Relaxed structures from a DFT study of these cases:
- a Ga vacancy with added 3 H near the interface of amorphous SiO2 on amorphous InGaZnO4 (model 2)
- a Ga vacancy near the interface of amorphous SiO2 on amorphous InGaZnO4 (model 2)

They can include metastable forms and reference structures, such as a clean host or a free molecule. Learned potentials proposed many of the starting structures, and made any amorphous part.

A periodic cell (Ga19H3In20O150Si35Zn20, charge +2), relaxed in r2SCAN:
247
Lattice="11 0 0 0 11 0 0 0 26.7144" pbc="T T T"
Zn 8.993 1.142 0.145
In 8.435 5.798 0.077
O 3.519 9.039 0.142
O 6.974 1.458 0.16
Zn 10.734 3.499 0.582
O 7.255 3.956 0.561
O 6.752 6.919 0.743
Zn 5.829 0.162 0.9
O 6.729 9.475 0.898
O 9.672 10.486 0.868
Ga 2.526 10.49 1.062
Zn 2.664 7.526 1.191
O 9.734 7.746 1.22
Zn 2.386 2.526 1.649
O 3.951 6.194 1.645
O 4.177 0.084 1.793
O 1.405 9.169 1.772
O 9.612 2.371 1.867
O 1.039 4.049 1.985
O 9.099 5.298 2.083
O 1.54 0.852 2.155
In 8.477 9.159 2.172
Zn 10.566 0.593 2.254
Zn 10.728 6.519 2.299
In 5.713 6.637 2.542
In 7.9 3.431 2.567
O 1.498 6.813 2.913
O 3.499 3.251 2.988
In 2.83 5.193 3.136
O 6.594 1.996 3.353
O 7.456 7.649 3.429
O 9.024 10.782 3.441
Ga 4.543 10.303 3.465
O 6.759 5.068 3.631
Ga 1.623 8.576 3.578
In 0.034 3.486 3.7
O 3.529 8.78 3.695
Ga 8.486 5.986 3.788
O 6.342 10.195 3.794
Zn 1.924 0.777 4.143
Zn 4.81 2.378 4.066
Ga 7.467 0.619 4.225
O 9.158 4.026 4.379
O 4.43 6.259 4.354
O 10.045 6.764 4.367
O 0.87 10.006 4.535
O 3.818 0.619 4.555
O 0.341 1.727 4.65
Zn 10.117 0.161 5.1
O 1.527 4.625 5.059
Zn 6.841 8.646 5.108
Ga 5.711 5.164 5.304
Ga 3.704 7.695 5.405
O 1.776 7.792 5.499
O 8.539 1.286 5.592
O 4.548 3.677 5.603
In 0.253 6.275 5.982
O 4.987 8.99 6.021
O 6.613 6.733 6.117
O 8.22 9.584 6.101
Ga 2.761 3.701 6.154
In 9.001 3.186 6.359
O 7.02 4.211 6.385
Ga 1.042 9.457 6.355
O 6.042 0.996 6.513
In 4.274 0.013 6.602
O 2.548 1.873 6.625
O 3.938 6.6 6.945
O 10.955 10.943 6.919
O 9.555 5.234 7.021
Ga 7.753 5.777 7.247
O 2.572 9.976 7.237
Zn 7.773 0.344 7.257
Ga 0.871 1.454 7.333
Zn 6.108 2.756 7.312
O 10.83 8.329 7.363
O 10.793 2.894 7.525
Zn 5.464 7.713 7.517
Ga 9.018 8.831 7.528
O 2.74 4.165 7.951
O 7.998 2.254 8.129
O 0.997 6.069 8.05
Ga 2.923 6.012 8.35
O 8.259 7.335 8.272
Zn 10.948 4.514 8.52
Zn 3.305 2.415 8.588
O 4.246 0.609 8.839
O 8.391 10.082 8.793
O 7.237 5.18 9.018
Ga 0.617 7.73 9.03
O 5.208 3.131 9.065
O 1.658 1.27 9.183
O 5.427 8.423 9.248
O 2.482 7.789 9.301
In 2.685 10.239 9.282
O 4.254 5.91 9.707
Ga 8.728 6.196 9.747
Ga 8.646 2.7 9.763
Ga 5.656 4.766 9.809
O 0.64 9.602 10.041
Zn 9.841 10.503 10.05
O 9.529 4.403 10.067
O 9.943 1.449 10.239
O 10.335 7.141 10.187
In 7.064 9.024 10.343
In 5.44 1.487 10.393
Ga 4.203 7.713 10.511
Ga 0.656 1.913 10.558
O 0.986 3.725 10.788
O 7.403 2.28 11.08
O 7.908 7.079 11.142
O 3.458 9.494 11.119
O 6.152 10.753 11.182
H 1.72 3.913 11.417
O 8.747 9.715 11.541
O 4.038 2.57 11.676
O 5.85 4.797 11.704
Zn 10.506 4.734 11.787
O 3.183 6.597 11.8
In 1.586 8.972 11.831
O 5.523 8.062 12.024
In 9.654 7.894 12.25
O 0.767 1.233 12.327
In 7.569 0.34 12.534
H 3.926 2.017 12.463
H 10.872 0.897 12.57
Zn 7.022 3.422 12.624
In 4.011 4.792 12.706
O 10.881 6.293 12.738
In 6.779 6.508 12.805
O 2.679 7.451 12.889
O 2.115 4.309 13.149
O 0.138 9.067 13.306
In 4.345 9.276 13.294
O 6.284 1.907 13.511
O 8.009 4.829 13.487
O 10.229 3.631 13.576
O 2.422 10.129 13.645
O 9.193 0.728 13.665
O 8.326 7.54 13.844
In 1.023 2.68 13.857
Zn 1.276 6.042 13.959
O 5.2 6.007 14.137
O 5.764 10.544 14.115
Si 1.083 9.747 14.492
Si 9.084 4.248 14.582
Si 5.669 1.046 14.753
Si 9.549 0.024 15.078
O 4.128 1.455 15.065
O 0.183 10.951 15.069
O 3.936 8.047 15.321
Si 8.078 8.169 15.316
O 8.707 9.65 15.255
O 8.25 3.149 15.412
O 6.456 8.003 15.43
Si 5.194 6.992 15.453
O 1.748 2.495 15.64
O 2.045 6.21 15.632
O 9.757 5.235 15.69
O 1.411 8.775 15.714
O 6.584 1.255 16.077
Si 3.267 2.39 16.103
O 4.065 3.809 16.146
Si 2.493 7.644 16.131
O 9.204 0.917 16.363
Si 7.993 1.964 16.489
O 8.714 7.401 16.569
O 5.146 6.124 16.783
Si 9.335 5.999 17.091
Si 4.681 4.681 17.364
O 3.158 1.78 17.579
O 2.857 7.812 17.674
O 8.246 5.146 17.913
O 8.053 2.507 17.996
O 5.954 3.93 17.97
O 10.546 6.322 18.098
O 0.763 0.731 18.384
Si 7.451 3.896 18.562
O 3.633 4.898 18.555
Si 2.034 1.725 18.735
O 1.417 3.159 19.164
Si 2.704 7.989 19.27
O 9.895 9.761 19.257
Si 10.879 0.039 19.565
Si 10.919 6.606 19.665
O 1.202 7.578 19.682
O 3.122 9.486 19.68
O 2.902 1.125 19.963
Si 3.825 5.419 20.087
O 3.694 7.018 20.075
O 7.49 3.901 20.172
O 9.93 1.134 20.317
O 0.189 5.168 20.382
O 9.765 7.439 20.461
Si 1.282 3.974 20.563
O 5.285 5.144 20.643
Si 9.309 8.988 20.606
Si 2.582 10.686 20.616
O 0.983 10.54 20.656
O 7.708 9.037 20.943
O 2.692 4.673 20.957
Si 6.521 4.437 21.363
O 0.957 2.883 21.723
O 7.755 0.547 21.835
Si 9.378 0.604 21.756
O 9.816 9.996 21.832
O 3.168 10.703 22.095
O 5.921 3.218 22.243
Si 7.217 10.026 22.167
O 7.274 5.505 22.285
O 5.619 9.905 22.258
O 10.015 1.537 22.909
Si 0.445 2.278 23.121
Si 4.439 10.66 23.056
O 9.573 4.993 23.399
O 8.787 7.424 23.354
O 5.013 1.093 23.518
Si 8.226 5.906 23.521
Si 5.373 2.65 23.628
O 7.799 9.759 23.672
O 1.358 1.23 23.994
O 3.988 3.362 24.166
O 0.455 3.48 24.193
O 0.906 6.012 24.254
Si 8.84 8.706 24.338
O 3.926 9.925 24.395
Si 10.753 4.889 24.467
O 6.51 2.91 24.773
O 3.177 7.364 24.778
O 10.294 9.2 24.772
O 7.549 5.688 24.947
Si 2.034 6.367 25.352
O 5.555 8.252 25.445
Si 3.99 8.646 25.356
Si 1.192 1.274 25.612
Si 3.47 3.529 25.683
O 8.15 8.263 25.776
O 2.743 4.958 25.876
O 10.237 4.891 26.035
O 10.771 1.822 26.194
O 2.376 2.364 26.233
O 1.521 10.821 26.245
Si 6.371 2.937 26.383
Si 6.725 8.248 26.519
O 1.287 7.132 26.575
O 4.755 3.185 26.668
In 10.982 8.98 26.684

A periodic cell (Ga19H3In20O150Si35Zn20, charge +2), relaxed in r2SCAN:
247
Lattice="11 0 0 0 11 0 0 0 26.7144" pbc="T T T"
In 0 9.03 0.007
In 8.439 5.808 0.079
O 3.543 9.047 0.123
Zn 9.053 1.168 0.22
O 7.02 1.485 0.2
Zn 10.779 3.524 0.549
O 7.252 3.986 0.579
O 6.734 6.914 0.74
Zn 5.889 0.165 0.892
O 6.779 9.477 0.905
O 9.757 10.544 0.982
Ga 2.564 10.502 1.059
Zn 2.679 7.547 1.171
O 9.741 7.801 1.255
Zn 2.408 2.522 1.688
O 3.959 6.219 1.659
O 4.245 0.056 1.771
O 9.624 2.446 1.84
O 1.469 9.154 1.775
O 1.085 4.07 1.962
O 1.654 0.827 2.15
O 9.115 5.332 2.104
In 8.495 9.212 2.22
Zn 10.717 6.573 2.325
Zn 10.612 0.69 2.401
In 7.908 3.439 2.574
In 5.73 6.641 2.556
O 1.483 6.821 2.948
O 3.435 3.252 3.124
In 2.816 5.219 3.11
O 6.627 2.008 3.392
O 7.465 7.643 3.445
Ga 4.568 10.271 3.43
O 8.928 10.803 3.51
O 6.766 5.066 3.642
Ga 1.653 8.584 3.582
In 0.011 3.544 3.651
O 3.553 8.756 3.731
Ga 8.5 5.998 3.817
O 6.341 10.174 3.843
Zn 4.849 2.357 4.03
Zn 1.95 0.816 4.218
O 0.188 1.618 4.264
Ga 7.397 0.639 4.386
O 9.171 4.072 4.411
O 4.434 6.226 4.379
O 10.046 6.782 4.435
O 3.878 0.602 4.516
O 0.881 9.982 4.546
Zn 10.084 0.095 5.092
O 1.511 4.623 5.055
Zn 6.881 8.641 5.125
Ga 5.74 5.162 5.315
Ga 3.724 7.668 5.429
O 8.622 1.331 5.645
O 1.805 7.765 5.554
O 4.615 3.629 5.656
Ga 2.792 3.583 5.95
In 0.272 6.282 6.034
O 6.63 6.74 6.136
O 5.014 8.943 6.065
O 8.268 9.58 6.12
O 6.164 0.976 6.331
O 2.351 1.826 6.259
In 9.035 3.229 6.387
O 7.057 4.233 6.405
Ga 1.042 9.446 6.359
In 4.37 10.978 6.52
O 10.938 10.95 6.896
O 3.988 6.529 6.971
O 9.54 5.28 7.111
O 2.592 10.029 7.137
Zn 6.102 2.738 7.219
Zn 7.869 0.377 7.283
Ga 0.867 1.455 7.305
Ga 7.72 5.796 7.313
O 10.864 8.319 7.429
O 10.904 3.003 7.507
Zn 5.492 7.7 7.559
Ga 9.049 8.842 7.564
O 2.746 4.042 7.873
H 1.785 3.967 7.995
O 1.045 6.015 8.133
O 8.018 2.269 8.151
O 8.235 7.38 8.332
Ga 2.927 6.148 8.385
O 4.362 0.575 8.64
Zn 10.765 4.607 8.636
O 8.397 10.104 8.809
Zn 3.383 2.406 8.927
O 1.702 1.282 9.037
O 5.269 3.159 8.974
O 7.133 5.279 9.081
Ga 0.634 7.814 9.154
O 2.519 7.901 9.207
In 2.765 10.221 9.164
O 5.397 8.379 9.302
Ga 8.634 2.69 9.807
O 4.096 5.868 9.825
Ga 8.683 6.224 9.803
Ga 5.563 4.764 9.869
O 0.634 9.677 10.019
O 9.43 4.422 10.125
Zn 9.814 10.54 10.102
In 5.587 1.391 10.238
O 9.981 1.484 10.237
O 10.342 7.112 10.227
In 7.086 8.967 10.357
Ga 0.723 1.888 10.48
Ga 4.117 7.815 10.589
O 0.936 3.74 10.667
O 3.811 2.311 10.979
O 7.364 2.307 11.076
O 3.452 9.694 11.077
O 6.23 10.71 11.147
O 7.916 7.09 11.21
H 1.669 3.966 11.3
H 3.264 1.755 11.554
O 8.773 9.684 11.568
Zn 10.462 4.649 11.831
O 5.687 4.787 11.79
O 2.979 6.887 11.878
In 1.562 9.89 11.937
O 1.313 1.104 12.034
O 5.469 8.035 12.059
In 9.748 7.902 12.297
In 7.529 0.245 12.625
Zn 6.916 3.41 12.65
In 3.855 5.169 12.824
O 10.757 6.186 12.848
In 6.796 6.483 12.841
O 2.603 7.87 12.899
O 2.084 4.246 12.99
O 0.152 9.164 13.311
In 4.279 9.228 13.391
O 6.211 1.868 13.465
O 10.274 3.485 13.549
O 8.035 4.749 13.487
In 1.088 2.413 13.629
O 9.066 0.68 13.82
O 8.31 7.548 13.86
O 2.409 10.255 13.925
Zn 1.073 5.832 14.079
O 5.715 10.526 14.122
O 5.209 6.093 14.206
Si 9.132 4.126 14.56
Si 1.029 9.707 14.611
Si 5.598 1.048 14.732
O 4.072 1.474 15.046
O 0.142 10.911 15.21
Si 9.508 10.976 15.192
O 8.277 3.082 15.439
O 3.931 8.072 15.423
Si 8.098 8.107 15.366
O 8.759 9.558 15.385
O 1.724 2.673 15.452
O 2.175 6.115 15.512
O 6.475 8.026 15.536
Si 5.207 7.039 15.556
O 9.838 5.12 15.665
O 1.302 8.606 15.733
O 6.524 1.255 16.049
Si 3.195 2.45 16.023
Si 2.47 7.555 16.123
O 4.065 3.824 16.151
O 9.129 0.837 16.487
Si 7.941 1.911 16.516
O 8.73 7.253 16.558
O 5.134 6.13 16.851
Si 9.388 5.874 17.074
Si 4.664 4.67 17.391
O 2.999 1.806 17.474
O 2.758 7.666 17.686
O 8.306 5.026 17.901
O 7.959 2.429 18.032
O 5.943 3.94 18
O 10.583 6.239 18.092
O 0.681 0.722 18.364
Si 7.436 3.848 18.584
O 3.608 4.855 18.58
Si 1.955 1.716 18.688
O 1.358 3.141 19.169
Si 2.655 7.931 19.276
O 9.86 9.733 19.264
Si 10.836 0.017 19.563
O 3.083 9.441 19.626
Si 10.889 6.557 19.673
O 1.16 7.544 19.73
O 2.882 1.087 19.858
Si 3.799 5.383 20.111
O 3.66 6.982 20.089
O 7.481 3.896 20.192
O 9.903 1.105 20.341
O 0.152 5.133 20.417
O 9.713 7.395 20.431
Si 1.249 3.94 20.577
Si 9.285 8.951 20.61
O 0.971 10.526 20.627
Si 2.57 10.666 20.552
O 5.258 5.119 20.678
O 2.661 4.635 20.971
O 7.69 9.007 20.966
Si 6.515 4.432 21.384
O 0.943 2.836 21.727
Si 9.378 0.563 21.783
O 9.813 9.951 21.838
O 7.755 0.516 21.871
O 3.184 10.716 22.021
Si 7.21 9.997 22.192
O 5.938 3.207 22.271
O 7.273 5.512 22.289
O 5.612 9.886 22.268
O 10.026 1.486 22.939
Si 4.418 10.653 23.03
Si 0.446 2.251 23.138
O 9.584 4.986 23.386
O 8.822 7.412 23.372
O 4.99 1.081 23.519
Si 8.238 5.898 23.522
Si 5.377 2.632 23.647
O 7.791 9.724 23.696
O 1.384 1.225 24.008
O 4.003 3.362 24.19
O 0.452 3.47 24.191
O 0.932 6 24.251
O 3.878 9.894 24.344
Si 8.855 8.693 24.358
Si 10.764 4.889 24.456
O 6.512 2.88 24.795
O 3.217 7.332 24.797
O 10.29 9.224 24.81
O 7.559 5.667 24.946
Si 4.006 8.646 25.338
Si 2.047 6.359 25.362
O 5.587 8.308 25.436
Si 1.219 1.266 25.625
Si 3.484 3.524 25.705
O 8.172 8.219 25.792
O 2.744 4.946 25.902
O 10.244 4.91 26.024
O 10.807 1.831 26.203
O 2.405 2.349 26.248
O 1.536 10.806 26.244
Si 6.388 2.944 26.405
Si 6.742 8.251 26.527
O 1.295 7.138 26.572
O 4.77 3.19 26.699

A periodic cell (Ga19H3In20O150Si35Zn20, charge +2), relaxed in r2SCAN:
247
Lattice="11 0 0 0 11 0 0 0 26.7144" pbc="T T T"
O 4.741 3.196 0.01
O 3.484 9.08 0.007
In 8.437 5.875 0.112
Zn 9.041 1.167 0.236
O 7.014 1.528 0.227
Zn 10.756 3.534 0.551
O 7.211 4.035 0.63
O 6.655 6.946 0.703
Zn 5.877 0.201 0.885
O 6.745 9.501 0.888
Ga 2.553 10.486 1.035
O 9.738 10.526 0.983
Zn 2.699 7.549 1.113
O 9.702 7.767 1.208
O 3.942 6.208 1.647
Zn 2.392 2.491 1.701
O 1.478 9.121 1.748
O 4.239 0.012 1.759
O 9.622 2.434 1.855
O 1.082 4.035 1.954
O 1.652 0.79 2.148
O 9.114 5.325 2.114
In 8.458 9.198 2.197
Zn 10.697 6.577 2.322
Zn 10.605 0.652 2.412
In 5.729 6.6 2.549
In 7.908 3.431 2.587
O 1.464 6.795 2.931
In 2.797 5.194 3.078
O 3.409 3.212 3.162
O 6.649 1.969 3.392
O 7.469 7.618 3.426
Ga 4.593 10.226 3.417
O 8.938 10.754 3.527
In 0.001 3.49 3.642
Ga 1.673 8.549 3.553
O 6.78 5.045 3.668
O 3.575 8.707 3.687
Ga 8.501 5.977 3.837
O 6.369 10.141 3.831
Zn 4.87 2.318 4.004
Zn 1.964 0.758 4.208
O 0.184 1.56 4.251
Ga 7.41 0.607 4.404
O 9.176 4.05 4.422
O 4.472 6.189 4.36
O 10.043 6.778 4.435
O 3.914 0.553 4.505
O 0.911 9.932 4.535
O 1.522 4.572 4.988
Zn 10.083 0.045 5.103
Zn 6.931 8.623 5.118
Ga 5.762 5.141 5.357
Ga 3.748 7.63 5.388
O 1.838 7.711 5.538
O 4.656 3.575 5.62
O 8.622 1.297 5.673
Ga 2.819 3.495 5.825
In 0.285 6.212 5.989
O 5.021 8.915 6.022
O 2.363 1.743 6.186
O 6.742 6.735 6.162
O 8.281 9.533 6.181
Ga 1.071 9.377 6.343
O 6.184 0.91 6.374
In 9.034 3.207 6.407
O 7.065 4.236 6.476
In 4.364 10.952 6.532
O 4.078 6.45 6.911
O 10.953 10.876 6.878
O 9.584 5.236 7.121
O 2.607 9.964 7.146
Ga 0.867 1.406 7.234
Zn 6.155 2.678 7.22
Zn 7.904 0.364 7.344
O 10.936 2.96 7.381
Ga 7.807 5.801 7.381
O 10.902 8.273 7.447
Zn 5.537 7.676 7.48
Ga 9.104 8.828 7.62
O 2.772 3.973 7.721
H 1.818 3.903 7.891
O 1.083 5.963 8.011
O 8.092 2.254 8.229
Ga 2.958 6.035 8.264
O 8.419 7.34 8.479
Zn 10.844 4.489 8.633
O 4.295 0.582 8.664
Zn 3.37 2.42 8.871
O 5.347 3.098 8.947
O 8.46 10.095 8.859
O 1.642 1.242 8.991
O 7.218 5.299 9.143
Ga 0.685 7.65 9.098
O 2.58 7.763 9.15
O 5.492 8.212 9.248
In 2.651 10.282 9.162
O 4.03 5.551 9.736
Ga 8.636 2.685 9.931
Ga 5.685 4.684 9.851
Ga 8.778 6.163 9.959
O 0.618 9.524 10.031
O 1.183 3.904 10.153
O 9.497 4.387 10.206
Zn 9.872 10.571 10.154
In 5.442 1.435 10.327
O 10.037 1.512 10.348
Ga 0.754 2.128 10.369
O 10.615 6.822 10.382
In 7.083 8.949 10.372
Ga 4.138 7.824 10.484
O 3.645 2.442 10.937
O 3.422 9.582 10.969
O 6.203 10.73 11.079
O 7.319 2.29 11.189
O 8.014 7.065 11.373
In 3.21 4.423 11.477
Zn 0.087 5.115 11.464
O 8.74 9.727 11.589
O 3.083 6.681 11.662
O 5.587 4.734 11.757
O 5.498 8.061 11.883
In 1.612 9.274 11.879
O 1.347 1.444 12.031
H 2.326 1.59 11.973
In 7.463 0.332 12.578
In 9.496 8.081 12.627
O 1.545 4.535 12.746
Zn 6.705 3.4 12.763
O 2.603 7.502 12.784
In 6.608 6.445 12.86
O 10.642 6.355 13.136
O 0.203 9.111 13.397
In 4.418 8.954 13.509
O 6.174 1.802 13.654
In 0.801 2.667 13.747
O 7.773 4.794 13.673
O 2.531 10.072 13.716
O 9.037 0.642 13.766
O 9.977 3.438 13.806
H 10.178 5.987 13.906
Zn 1.59 6.076 13.926
O 8.093 7.681 14.119
O 5.821 10.381 14.112
O 5.245 6.997 14.3
O 2.627 2.693 14.443
Si 1.149 9.85 14.567
Si 8.862 4.149 14.736
O 0.289 0.18 14.937
Si 5.741 0.823 14.899
Si 9.629 0.103 15.141
O 9.035 9.638 15.53
O 4.324 1.146 15.579
O 2.098 6.438 15.64
Si 8.126 8.295 15.639
O 7.97 3.182 15.654
O 9.668 5.186 15.738
Si 3.371 2.436 15.831
O 3.95 8.389 15.848
Si 5.301 7.432 15.863
O 1.385 8.984 15.884
O 6.821 0.898 16.117
O 6.576 8.393 16.136
O 4.24 3.763 16.184
Si 2.444 7.822 16.331
O 9.403 1.1 16.381
Si 8.011 1.875 16.613
O 8.817 7.356 16.744
O 5.222 6.169 16.833
O 2.314 2.104 16.995
Si 9.402 5.931 17.206
Si 4.768 4.705 17.382
O 2.566 7.761 17.907
O 7.986 2.362 18.143
O 6.026 3.988 18.052
O 8.399 5.015 18.063
O 10.647 6.256 18.191
O 0.484 0.739 18.284
Si 1.744 1.772 18.455
O 3.66 4.884 18.533
Si 7.496 3.816 18.669
O 1.222 3.13 19.16
O 9.885 9.718 19.308
O 2.887 1.05 19.369
Si 2.607 7.947 19.5
Si 10.779 0.064 19.575
Si 10.878 6.553 19.794
O 3.098 9.43 19.87
O 1.136 7.541 20.017
Si 3.803 5.343 20.091
O 3.662 6.942 20.165
O 9.815 1.121 20.349
O 7.497 3.834 20.278
Si 2.606 10.854 20.442
O 0.11 5.109 20.513
O 9.655 7.386 20.481
Si 1.206 3.907 20.581
Si 9.271 8.955 20.645
O 1.005 10.753 20.608
O 5.245 5.04 20.683
O 2.648 4.569 20.901
O 7.671 9.04 20.964
Si 6.489 4.374 21.43
O 0.953 2.791 21.73
Si 9.341 0.575 21.805
O 3.297 0.186 21.857
O 7.722 0.534 21.898
O 9.814 9.971 21.853
O 5.557 9.941 22.202
Si 7.157 10.018 22.182
O 5.904 3.139 22.302
O 7.202 5.472 22.352
O 10.001 1.496 22.953
Si 4.381 10.743 22.962
Si 0.43 2.24 23.144
O 9.544 4.981 23.4
O 8.767 7.405 23.369
Si 8.196 5.888 23.552
O 5.043 1.034 23.688
Si 5.375 2.61 23.708
O 7.733 9.717 23.679
O 1.361 1.216 24.019
O 3.716 9.824 24.117
O 3.982 3.329 24.21
O 0.431 3.471 24.184
O 0.905 5.992 24.233
Si 8.802 8.693 24.347
Si 10.734 4.885 24.458
O 6.507 2.941 24.835
O 3.217 7.294 24.756
O 10.241 9.219 24.795
O 7.545 5.68 24.991
Si 3.947 8.672 25.222
Si 2.031 6.347 25.334
O 5.547 8.42 25.37
Si 1.184 1.266 25.634
Si 3.458 3.512 25.72
O 8.116 8.241 25.781
O 2.712 4.934 25.893
O 10.224 4.918 26.028
O 10.774 1.841 26.202
O 1.481 10.802 26.248
O 2.382 2.334 26.261
Si 6.372 2.988 26.444
O 1.29 7.144 26.539
Si 6.673 8.289 26.495
In 10.982 9.019 26.696

A periodic cell (Ga19H3In20O150Si35Zn20), relaxed in r2SCAN:
247
Lattice="11 0 0 0 11 0 0 0 26.7144" pbc="T T T"
In 8.374 5.755 0.077
In 10.989 9.051 0.091
Zn 9.023 1.183 0.241
O 6.975 1.445 0.167
O 3.542 9.066 0.171
O 7.25 3.933 0.542
Zn 10.733 3.537 0.627
O 6.703 6.891 0.745
O 6.801 9.474 0.923
Zn 5.885 0.151 0.966
O 9.734 10.574 1.009
Ga 2.553 10.527 1.099
Zn 2.674 7.568 1.245
O 9.749 7.86 1.353
Zn 2.367 2.562 1.715
O 3.96 6.233 1.68
O 4.228 0.074 1.809
O 9.552 2.426 1.812
O 1.451 9.191 1.82
O 1.026 4.078 2.038
O 1.616 0.861 2.143
O 9.073 5.341 2.096
In 8.493 9.271 2.299
Zn 10.706 6.569 2.365
Zn 10.561 0.75 2.459
In 7.904 3.451 2.612
In 5.723 6.657 2.59
O 1.497 6.835 2.942
O 3.531 3.315 2.986
In 2.841 5.239 3.18
O 6.615 2.041 3.436
O 7.468 7.659 3.448
Ga 4.581 10.283 3.476
Ga 1.636 8.589 3.637
O 8.961 10.876 3.573
O 6.764 5.076 3.654
O 3.55 8.767 3.681
In 0.062 3.614 3.82
Ga 8.495 6.001 3.844
O 6.385 10.24 3.767
Zn 4.818 2.413 4.058
Zn 1.936 0.785 4.176
O 0.228 1.651 4.305
O 9.155 4.07 4.436
O 4.451 6.255 4.388
O 10.076 6.749 4.42
O 3.846 0.636 4.512
Ga 7.389 0.706 4.48
O 0.934 10.017 4.622
O 1.551 4.636 5.109
Zn 6.893 8.703 5.091
Zn 10.116 0.136 5.188
Ga 5.737 5.145 5.339
Ga 3.735 7.718 5.411
O 1.817 7.786 5.533
O 4.555 3.674 5.629
O 8.658 1.381 5.726
O 5.032 9.028 5.93
In 0.234 6.334 6.126
O 6.678 6.74 6.079
O 8.325 9.581 6.061
Ga 2.774 3.654 6.176
O 6.179 0.984 6.299
O 7.026 4.213 6.44
In 4.302 0.081 6.532
O 2.52 1.825 6.497
In 9.072 3.29 6.507
Ga 1.128 9.468 6.463
O 4.029 6.635 6.956
O 0.04 10.968 6.954
O 9.533 5.341 7.094
Zn 7.877 0.41 7.326
Ga 7.748 5.83 7.3
O 2.713 9.877 7.301
Zn 6.183 2.701 7.364
O 10.968 3.011 7.438
Zn 5.589 7.748 7.432
O 10.873 8.307 7.403
Ga 0.948 1.452 7.475
Ga 9.065 8.825 7.524
O 2.768 4.155 7.979
O 1.147 6.147 8.106
O 8.032 2.28 8.251
Ga 3.053 6.059 8.363
O 8.177 7.438 8.372
O 4.439 0.591 8.635
Zn 0.704 4.309 8.694
O 8.453 10.136 8.733
Zn 3.39 2.41 8.751
O 7.201 5.209 9.006
O 5.429 8.69 9.008
O 5.284 3.03 9.121
O 1.732 1.463 9.175
Ga 0.661 7.764 9.188
In 3.586 9.678 9.212
O 2.598 7.721 9.539
O 4.322 5.883 9.741
Ga 8.744 6.01 9.836
Ga 5.681 4.674 9.881
Ga 8.62 2.613 9.952
O 0.553 9.52 9.986
Zn 9.901 10.54 9.992
In 7.164 8.827 10.114
O 10.341 6.955 10.166
O 10.023 1.455 10.255
In 5.339 1.218 10.466
O 9.171 4.289 10.548
Ga 0.73 2.082 10.587
O 0.96 3.903 10.599
O 7.882 7.044 11.123
Ga 3.711 7.097 11.126
O 3.539 10.501 11.14
O 6.225 10.466 11.084
O 7.352 1.975 11.252
O 8.834 9.6 11.438
O 3.938 2.442 11.5
H 2.412 4.959 11.477
O 5.938 4.633 11.73
In 1.568 10.055 11.73
H 3.231 1.857 11.821
Zn 10.626 4.615 11.892
O 2.981 5.538 12.031
O 5.274 7.839 11.963
O 1.165 1.178 12.118
In 9.789 7.832 12.185
O 2.647 8.148 12.316
In 7.641 0.066 12.414
Zn 7.237 3.324 12.635
In 6.762 6.401 12.749
O 10.925 6.235 12.799
In 4.295 9.516 12.951
In 4.303 4.071 13.057
O 0.205 9.159 13.182
Zn 1.687 6.662 13.325
O 8.151 4.75 13.528
O 10.375 3.447 13.651
O 2.393 3.623 13.715
O 8.309 7.505 13.747
O 5.701 10.967 13.749
O 8.857 0.743 13.837
O 5.751 2.652 13.786
O 2.396 10.415 13.823
In 0.899 2.037 13.972
O 5.236 5.905 14.13
H 2.171 4.259 14.42
Si 1.046 9.775 14.445
Si 9.234 4.143 14.599
Si 5.503 1.309 14.693
O 0.056 10.982 14.985
Si 9.407 10.954 15.123
O 2.087 6.269 15.171
Si 8.057 8.046 15.246
O 3.924 8.072 15.224
O 3.99 1.365 15.254
O 8.738 9.504 15.274
Si 5.148 6.98 15.358
O 6.431 7.98 15.364
O 8.378 3.071 15.463
O 1.339 8.768 15.65
O 9.855 5.13 15.738
O 1.538 2.305 15.845
O 6.545 1.286 15.94
Si 2.461 7.618 15.926
Si 3.09 2.34 16.201
O 3.854 3.804 16.17
O 9.089 0.757 16.477
Si 7.951 1.9 16.477
O 8.634 7.244 16.507
O 5.015 6.135 16.72
Si 9.329 5.9 17.072
Si 4.586 4.69 17.313
O 2.698 7.644 17.522
O 3.148 1.837 17.729
O 5.898 3.952 17.858
O 8.26 5.04 17.917
O 7.91 2.415 18.001
O 10.483 6.315 18.12
O 0.718 0.763 18.45
Si 7.363 3.843 18.515
O 3.617 4.881 18.58
Si 1.99 1.748 18.832
Si 2.632 7.971 19.099
O 1.382 3.185 19.253
O 9.813 9.796 19.303
O 3.022 9.504 19.441
Si 10.84 0.037 19.607
O 1.166 7.578 19.64
Si 10.876 6.618 19.669
O 3.67 7.081 19.946
O 2.817 1.102 20.074
O 7.352 3.865 20.128
Si 3.804 5.486 20.073
O 9.945 1.145 20.408
O 0.149 5.202 20.428
O 9.751 7.464 20.495
Si 1.265 4.035 20.626
O 0.945 10.434 20.644
Si 2.542 10.586 20.554
O 5.253 5.262 20.691
Si 9.292 9.006 20.665
O 2.667 4.777 20.976
O 7.703 9.049 21.035
Si 6.477 4.471 21.352
Si 9.4 0.614 21.846
O 0.967 2.954 21.799
O 9.82 10.001 21.898
O 7.777 0.557 21.953
O 3.181 10.429 22.004
O 7.343 5.49 22.235
O 5.851 3.286 22.256
Si 7.245 10.03 22.277
O 5.655 9.901 22.36
O 10.048 1.56 22.981
Si 4.388 10.626 23.034
Si 0.472 2.32 23.19
O 4.827 1.141 23.362
O 9.618 5 23.412
O 8.806 7.412 23.387
Si 8.249 5.883 23.512
Si 5.288 2.658 23.611
O 7.837 9.742 23.771
O 1.396 1.262 24.032
O 3.946 3.404 24.195
O 0.489 3.518 24.263
O 0.928 6.05 24.297
Si 8.873 8.665 24.412
O 3.905 9.956 24.416
Si 10.775 4.927 24.512
O 6.442 2.81 24.758
O 3.214 7.383 24.821
O 7.533 5.622 24.91
O 10.31 9.173 24.867
Si 2.05 6.409 25.406
Si 4.011 8.683 25.391
O 5.592 8.332 25.468
Si 1.211 1.295 25.659
Si 3.461 3.558 25.726
O 8.175 8.156 25.821
O 2.746 4.992 25.927
O 10.229 4.935 26.065
O 10.791 1.854 26.212
O 2.382 2.392 26.269
O 1.543 10.833 26.263
Si 6.36 2.905 26.378
O 1.301 7.177 26.616
Si 6.746 8.245 26.564
O 4.759 3.205 26.68
